Relaxed structures: F-43m CdTe(111)B on C2/c Lu2SiO5(11-1)

8 cells of CdTe(111)B on 2 of Lu2SiO5(11-1), with [10-1] along [112]; the film is strained by +1.1% and −2.7% in the plane and +0.7% along its normal. The learned potential PET-MAD placed the film on the substrate, for up to three pairs of terminations. DFT then relaxed up to 6 Å on each side of the interface, with the rest of the substrate held and the rest of the film rigid, and the same atoms of each slab alone.

The strained slab of F-43m CdTe(111)B alone (48 Cd and 48 Te atoms), relaxed in r2SCAN+rVV10:
96
Lattice="-0.1681 9.3127 0 -15.5898 0 0 0 0 33.6" pbc="T T F"
Cd -10.722 7.368 6.808
Cd -2.928 7.362 6.805
Te -8.111 2.701 7.454
Te -0.317 2.708 7.456
Te -11.897 0.354 7.673
Te -4.1 0.353 7.666
Te -11.982 5.017 7.655
Te -4.189 5.017 7.661
Te -8.111 7.369 7.713
Te -0.319 7.375 7.716
Cd -13.481 2.675 8.712
Cd -5.686 2.666 8.71
Cd -9.194 0.483 8.771
Cd -1.4 0.489 8.77
Cd -9.272 4.903 8.75
Cd -1.479 4.909 8.754
Cd -13.213 7.317 8.832
Cd -5.416 7.322 8.833
Te -13.146 2.658 11.507
Te -5.351 2.658 11.506
Te -9.215 0.335 11.585
Te -1.42 0.336 11.584
Te -9.299 4.983 11.574
Te -1.504 4.984 11.577
Te -13.25 7.314 11.611
Te -5.455 7.315 11.612
Cd -14.365 0.308 12.529
Cd -6.57 0.308 12.529
Cd -10.509 2.636 12.529
Cd -2.714 2.636 12.529
Cd -14.449 4.964 12.529
Cd -6.654 4.964 12.529
Cd -10.593 7.292 12.529
Cd -2.798 7.292 12.529
Te -14.402 0.327 15.352
Te -6.607 0.327 15.352
Te -10.546 2.655 15.352
Te -2.751 2.655 15.352
Te -14.486 4.984 15.352
Te -6.691 4.984 15.352
Te -10.63 7.312 15.352
Te -2.836 7.312 15.352
Cd -11.766 0.308 16.325
Cd -3.971 0.308 16.325
Cd -7.911 2.636 16.325
Cd -0.116 2.636 16.325
Cd -11.85 4.964 16.325
Cd -4.056 4.964 16.325
Cd -7.995 7.292 16.325
Cd -0.2 7.292 16.325
Te -11.803 0.327 19.147
Te -4.009 0.327 19.147
Te -7.948 2.655 19.147
Te -0.153 2.655 19.147
Te -11.887 4.984 19.147
Te -4.093 4.984 19.147
Te -8.032 7.312 19.147
Te -0.237 7.312 19.147
Cd -9.168 0.308 20.12
Cd -1.373 0.308 20.12
Cd -13.108 2.636 20.12
Cd -5.313 2.636 20.12
Cd -9.252 4.964 20.12
Cd -1.457 4.964 20.12
Cd -13.192 7.292 20.12
Cd -5.397 7.292 20.12
Te -9.205 0.327 22.943
Te -1.41 0.327 22.943
Te -13.145 2.655 22.943
Te -5.35 2.655 22.943
Te -9.289 4.984 22.943
Te -1.494 4.984 22.943
Te -13.229 7.312 22.943
Te -5.434 7.312 22.943
Cd -14.369 0.321 23.946
Cd -6.573 0.293 23.944
Cd -10.504 2.635 23.894
Cd -2.698 2.635 23.937
Cd -14.452 4.95 23.944
Cd -6.658 4.977 23.946
Cd -10.577 7.291 23.937
Cd -2.794 7.291 23.894
Te -10.448 2.622 26.735
Te -2.309 2.632 26.75
Te -10.188 7.289 26.75
Te -2.737 7.279 26.735
Te -6.675 0.029 26.77
Cd -11.772 0.08 26.781
Te -14.465 0.545 26.776
Cd -3.974 0.463 26.782
Cd -7.59 2.601 26.785
Te -14.554 4.685 26.77
Cd -4.061 4.736 26.781
Cd -11.853 5.119 26.782
Te -6.754 5.201 26.776
Cd -15.468 7.258 26.785

The interface (48 Cd, 64 Lu, 160 O, 32 Si and 48 Te atoms), relaxed in r2SCAN+rVV10:
352
Lattice="-0.1681 9.3127 0 -15.5898 0 0 0 0 60.48" pbc="T T F"
O -12.239 8.347 7.262
O -4.444 8.347 7.262
O -14.655 3.575 7.417
O -6.86 3.575 7.417
Lu -11.635 6.334 7.63
Lu -3.84 6.334 7.63
O -15.103 0.863 7.965
O -7.308 0.863 7.965
O -10.352 4.662 8.035
O -2.557 4.662 8.035
O -12.673 1.814 8.12
O -4.878 1.814 8.12
Lu -14.27 8.329 8.108
Lu -6.475 8.329 8.108
Si -14.225 2.218 8.175
Si -6.43 2.218 8.175
O -13.432 6.203 8.559
O -5.637 6.203 8.559
Lu -11.3 0.449 8.798
Lu -3.505 0.449 8.798
Lu -15.156 4.937 8.925
Lu -7.361 4.937 8.925
O -8.232 7.1 8.857
O -0.437 7.1 8.857
O -10.268 2.286 9.444
O -2.474 2.286 9.444
Si -10.433 3.9 9.448
Si -2.638 3.9 9.448
O -10.882 7.141 9.407
O -3.087 7.141 9.407
O -14.542 2.714 9.775
O -6.748 2.714 9.775
Si -9.386 7.616 9.892
Si -1.591 7.616 9.892
O -13.181 8.711 9.882
O -5.386 8.711 9.882
O -9.576 9.218 9.977
O -1.781 9.218 9.977
O -9.046 4.283 10.299
O -1.252 4.283 10.299
O -11.72 4.375 10.347
O -3.926 4.375 10.347
Lu -8.541 1.829 10.752
Lu -0.746 1.829 10.752
Lu -12.513 6.433 10.797
Lu -4.718 6.433 10.797
O -14.289 5.29 10.986
O -6.494 5.29 10.986
O -9.219 7.039 11.401
O -1.424 7.039 11.401
Si -13.539 9.252 11.39
Si -5.744 9.252 11.39
Lu -13.307 3.304 11.483
Lu -5.512 3.304 11.483
O -14.933 0.202 11.603
O -7.139 0.202 11.603
O -12.467 1.267 11.592
O -4.672 1.267 11.592
Lu -8.293 5.178 12.142
Lu -0.498 5.178 12.142
O -12.912 8.057 12.287
O -5.117 8.057 12.287
O -15.234 3.135 12.438
O -7.439 3.135 12.438
O -9.457 1.327 12.678
O -1.662 1.327 12.678
O -11.962 5.735 12.858
O -4.167 5.735 12.858
Lu -8.814 8.572 12.953
Lu -1.019 8.572 12.953
Lu -11.393 1.124 13.536
Lu -3.598 1.124 13.536
O -12.192 3.175 13.472
O -4.397 3.175 13.472
O -9.763 4.277 13.511
O -1.968 4.277 13.511
O -15.516 6.772 13.597
O -7.721 6.772 13.597
Si -11.339 4.528 13.749
Si -3.544 4.528 13.749
O -10.603 8.494 14.101
O -2.808 8.494 14.101
Lu -8.418 2.655 14.274
Lu -0.623 2.655 14.274
Lu -12.365 7.341 14.342
Lu -4.57 7.341 14.342
O -13.022 0.094 14.607
O -5.227 0.094 14.607
O -7.929 0.177 14.815
O -0.134 0.177 14.815
O -15.318 4.577 15.056
O -7.523 4.577 15.056
Si -15.462 6.194 15.114
Si -7.667 6.194 15.114
O -10.272 1.778 15.308
O -2.477 1.778 15.308
O -11.678 5.032 15.275
O -3.883 5.032 15.275
Si -14.283 0.616 15.469
Si -6.488 0.616 15.469
O -14.426 2.233 15.527
O -6.631 2.233 15.527
O -14.02 6.633 15.768
O -6.226 6.633 15.768
O -8.928 6.716 15.976
O -1.133 6.716 15.976
Lu -9.752 8.781 16.241
Lu -1.957 8.781 16.241
Lu -13.531 4.154 16.309
Lu -5.736 4.154 16.309
O -11.514 7.629 16.482
O -3.719 7.629 16.482
Si -10.611 2.282 16.834
Si -2.816 2.282 16.834
O -14.228 0.038 16.985
O -6.433 0.038 16.985
Lu -10.557 5.686 17.047
Lu -2.762 5.686 17.047
O -12.187 2.534 17.072
O -4.392 2.534 17.072
O -9.758 3.635 17.111
O -1.963 3.635 17.111
Lu -13.303 7.551 17.63
Lu -5.508 7.551 17.63
O -9.987 1.075 17.725
O -2.192 1.075 17.725
O -12.493 5.482 17.905
O -4.698 5.482 17.905
O -14.488 3.691 18.143
O -6.693 3.691 18.143
O -9.199 8.098 18.323
O -1.404 8.098 18.323
Lu -13.677 1.622 18.418
Lu -5.882 1.622 18.418
O -9.428 5.538 18.937
O -1.633 5.538 18.937
Lu -8.629 3.487 19
Lu -0.834 3.487 19
O -14.794 6.64 18.976
O -6.999 6.64 18.976
O -12.752 9.135 19.062
O -4.958 9.135 19.062
Si -8.575 6.891 19.214
Si -0.78 6.891 19.214
O -15.466 1.544 19.566
O -7.671 1.544 19.566
Lu -13.449 5.019 19.738
Lu -5.655 5.019 19.738
Lu -9.433 0.392 19.806
Lu -1.639 0.392 19.806
O -10.258 2.457 20.072
O -2.463 2.457 20.072
O -12.96 2.54 20.28
O -5.165 2.54 20.28
O -12.555 6.94 20.521
O -4.76 6.94 20.521
Si -12.698 8.557 20.579
Si -4.903 8.557 20.579
O -8.914 7.395 20.74
O -1.119 7.395 20.74
O -15.303 4.141 20.772
O -7.508 4.141 20.772
Si -11.519 2.979 20.934
Si -3.724 2.979 20.934
O -11.662 4.596 20.991
O -3.868 4.596 20.991
O -11.257 8.996 21.232
O -3.462 8.996 21.232
O -13.959 9.079 21.441
O -6.164 9.079 21.441
Lu -14.615 1.832 21.706
Lu -6.82 1.832 21.706
Lu -10.767 6.518 21.774
Lu -2.973 6.518 21.774
O -8.582 0.679 21.947
O -0.788 0.679 21.947
Si -15.642 4.645 22.298
Si -7.847 4.645 22.298
O -11.464 2.401 22.45
O -3.67 2.401 22.45
O -9.423 4.897 22.537
O -1.628 4.897 22.537
Lu -15.588 8.049 22.512
Lu -7.793 8.049 22.512
O -14.789 5.998 22.576
O -6.994 5.998 22.576
Lu -10.372 0.601 23.095
Lu -2.577 0.601 23.095
O -15.018 3.438 23.19
O -7.223 3.438 23.19
O -9.725 7.841 23.379
O -1.922 7.846 23.402
O -11.739 6.042 23.586
O -3.916 6.021 23.618
O -14.103 1.119 23.747
O -6.231 1.132 23.716
Lu -10.913 3.999 23.851
Lu -3.065 3.988 23.894
O -14.441 7.863 24.372
O -4.212 8.922 24.387
O -9.956 2.167 24.54
Lu -13.678 5.793 24.453
Lu -5.847 5.866 24.497
O -12.043 9.037 24.457
O -2.144 2.129 24.643
O -6.72 7.95 24.554
Si -13.632 9.234 24.634
Si -5.75 9.277 24.623
O -12.712 3.843 24.988
O -4.889 3.889 25.047
Lu -6.669 2.753 25.208
Lu -14.485 2.709 25.284
Lu -10.721 7.407 25.292
Lu -2.812 7.371 25.292
O -7.422 4.817 25.589
O -15.26 4.773 25.669
O -10.133 4.807 25.713
O -2.356 4.89 25.781
O -9.61 9.306 25.869
Si -9.741 1.585 26.033
O -13.883 0.468 26.133
O -5.876 0.569 26.111
O -12.525 6.35 26.134
O -1.937 9.285 26.122
Si -1.974 1.581 26.175
O -4.69 6.438 26.256
O -8.287 2.155 26.506
Si -8.729 5.226 26.496
O -8.909 6.847 26.474
Si -0.93 5.286 26.56
O -1.06 6.908 26.576
O -0.537 2.122 26.742
Lu -7.763 8.601 26.821
Lu -11.844 4.214 27.002
Lu -4.118 4.176 27.033
O -10.923 2.052 27.057
O -3.228 2.11 27.099
O -13.505 2.946 27.402
Lu -15.681 8.743 27.416
O -11.701 8.347 27.468
O -5.798 2.981 27.602
Si -12.623 7.011 27.665
Lu -12.661 0.848 27.804
Si -4.876 6.993 27.824
O -8.702 4.515 27.934
O -4.089 8.392 27.93
Lu -4.917 0.952 27.989
O -0.962 4.623 28.042
O -14.107 7.527 27.998
O -6.463 7.26 28.065
Lu -7.709 2.725 28.425
O -7.159 0.601 28.452
O -12.015 5.743 28.459
Lu -15.243 2.858 28.558
O -4.207 5.695 28.602
O -14.571 0.883 28.753
Cd -2.285 5.423 29.777
Cd -7.271 8.193 30.021
Te -9.872 7.32 30.325
Te -1.336 7.945 30.355
Te -1.87 2.795 30.815
Te -13.494 4.602 30.797
Te -9.484 2.537 30.943
Te -5.234 0.653 31.064
Cd -10.758 5.008 31.708
Cd -14.931 6.747 31.822
Cd -2.651 0.256 32.104
Cd -10.132 9.279 32.173
Cd -7.107 2.218 32.374
Cd -15.227 3.199 32.408
Te -2.9 5.041 34.318
Te -6.802 7.325 34.311
Te -10.646 5 34.556
Te -14.606 7.233 34.574
Te -10.562 0.309 34.819
Te -2.858 0.276 34.841
Te -14.606 2.603 34.98
Te -6.74 2.719 35.004
Cd -11.854 2.718 35.618
Cd -3.936 2.812 35.606
Cd -8.015 5.216 35.633
Cd -4.314 7.099 35.613
Cd -11.982 7.214 35.637
Cd -7.797 0.132 35.662
Cd -0.208 0.138 35.651
Cd -0.48 5.005 35.665
Te -7.946 0.283 38.455
Te -0.151 0.283 38.455
Te -11.885 2.611 38.455
Te -4.09 2.611 38.455
Te -8.03 4.939 38.455
Te -0.235 4.939 38.455
Te -11.969 7.267 38.455
Te -4.174 7.267 38.455
Cd -13.105 0.263 39.427
Cd -5.31 0.263 39.427
Cd -9.25 2.591 39.427
Cd -1.455 2.591 39.427
Cd -13.189 4.919 39.427
Cd -5.394 4.919 39.427
Cd -9.334 7.248 39.427
Cd -1.539 7.248 39.427
Te -13.142 0.283 42.25
Te -5.347 0.283 42.25
Te -9.287 2.611 42.25
Te -1.492 2.611 42.25
Te -13.226 4.939 42.25
Te -5.431 4.939 42.25
Te -9.371 7.267 42.25
Te -1.576 7.267 42.25
Cd -10.507 0.263 43.222
Cd -2.712 0.263 43.222
Cd -14.446 2.591 43.222
Cd -6.651 2.591 43.222
Cd -10.591 4.919 43.222
Cd -2.796 4.919 43.222
Cd -14.53 7.248 43.222
Cd -6.736 7.248 43.222
Te -10.544 0.283 46.045
Te -2.749 0.283 46.045
Te -14.483 2.611 46.045
Te -6.688 2.611 46.045
Te -10.628 4.939 46.045
Te -2.833 4.939 46.045
Te -14.567 7.267 46.045
Te -6.773 7.267 46.045
Cd -7.909 0.263 47.018
Cd -0.114 0.263 47.018
Cd -11.848 2.591 47.018
Cd -4.053 2.591 47.018
Cd -7.993 4.919 47.018
Cd -0.198 4.919 47.018
Cd -11.932 7.248 47.018
Cd -4.137 7.248 47.018
Te -0.233 0.033 49.7
Te -8.112 4.689 49.7
Te -7.84 0.001 49.855
Te -12.047 2.471 49.855
Te -0.129 4.657 49.855
Te -4.336 7.128 49.855
Cd -9.325 2.281 50
Cd -1.615 6.937 50
Cd -5.099 0.423 50.202
Te -3.865 2.865 50.166
Cd -12.978 5.08 50.202
Te -11.744 7.521 50.166
Cd -13.452 0.275 51.259
Cd -1.153 2.259 51.253
Cd -5.741 4.932 51.259
Cd -9.032 6.915 51.253
Te -14.874 1.656 53.214
Te -7.164 6.312 53.214

The strained slab of F-43m CdTe(111)B alone (48 Cd and 48 Te atoms), relaxed in r2SCAN+rVV10:
96
Lattice="-0.1681 9.3127 0 -15.5898 0 0 0 0 35.84" pbc="T T F"
Te -5.369 0.35 6.634
Te -13.248 5.007 6.634
Te -1.654 2.611 6.652
Te -9.436 2.736 6.668
Te -9.533 7.267 6.652
Te -1.725 7.392 6.668
Cd -10.058 0.33 7.875
Cd -2.823 0.328 7.868
Cd -7.042 2.135 7.897
Cd -14.871 3.195 7.914
Cd -10.702 4.985 7.868
Cd -2.347 4.986 7.875
Cd -14.92 6.791 7.897
Cd -7.16 7.852 7.914
Te -10.617 0.318 10.643
Te -14.528 2.636 10.649
Te -6.731 2.662 10.647
Te -2.906 4.974 10.643
Te -14.61 7.318 10.647
Te -6.817 7.292 10.649
Te -2.804 0.32 10.683
Te -10.683 4.977 10.683
Cd -7.961 0.301 11.629
Cd -0.182 0.298 11.621
Cd -11.883 2.641 11.622
Cd -4.09 2.612 11.624
Cd -8.061 4.954 11.621
Cd -0.25 4.958 11.629
Cd -11.969 7.268 11.624
Cd -4.172 7.297 11.622
Te -7.914 0.285 14.444
Te -0.119 0.285 14.444
Te -11.853 2.614 14.444
Te -4.058 2.614 14.444
Te -7.998 4.942 14.444
Te -0.203 4.942 14.444
Te -11.937 7.27 14.444
Te -4.142 7.27 14.444
Cd -13.073 0.266 15.416
Cd -5.278 0.266 15.416
Cd -9.218 2.594 15.416
Cd -1.423 2.594 15.416
Cd -13.157 4.922 15.416
Cd -5.362 4.922 15.416
Cd -9.302 7.25 15.416
Cd -1.507 7.25 15.416
Te -13.11 0.285 18.239
Te -5.315 0.285 18.239
Te -9.255 2.614 18.239
Te -1.46 2.614 18.239
Te -13.194 4.942 18.239
Te -5.399 4.942 18.239
Te -9.339 7.27 18.239
Te -1.544 7.27 18.239
Cd -10.475 0.266 19.212
Cd -2.68 0.266 19.212
Cd -14.414 2.594 19.212
Cd -6.619 2.594 19.212
Cd -10.559 4.922 19.212
Cd -2.764 4.922 19.212
Cd -14.498 7.25 19.212
Cd -6.704 7.25 19.212
Te -10.512 0.285 22.034
Te -2.717 0.285 22.034
Te -14.451 2.614 22.034
Te -6.657 2.614 22.034
Te -10.596 4.942 22.034
Te -2.801 4.942 22.034
Te -14.536 7.27 22.034
Te -6.741 7.27 22.034
Cd -7.877 0.266 23.007
Cd -0.082 0.266 23.007
Cd -11.816 2.594 23.007
Cd -4.021 2.594 23.007
Cd -7.961 4.922 23.007
Cd -0.166 4.922 23.007
Cd -11.9 7.25 23.007
Cd -4.105 7.25 23.007
Te -0.201 0.036 25.689
Te -8.08 4.692 25.689
Te -7.808 0.004 25.844
Te -12.015 2.474 25.844
Te -0.097 4.66 25.844
Te -4.304 7.13 25.844
Cd -9.293 2.284 25.989
Cd -1.583 6.94 25.989
Cd -5.067 0.426 26.192
Te -3.834 2.868 26.155
Cd -12.946 5.083 26.192
Te -11.713 7.524 26.155
Cd -13.42 0.278 27.248
Cd -1.121 2.261 27.242
Cd -5.709 4.935 27.248
Cd -9 6.918 27.242
Te -14.843 1.659 29.203
Te -7.132 6.315 29.203
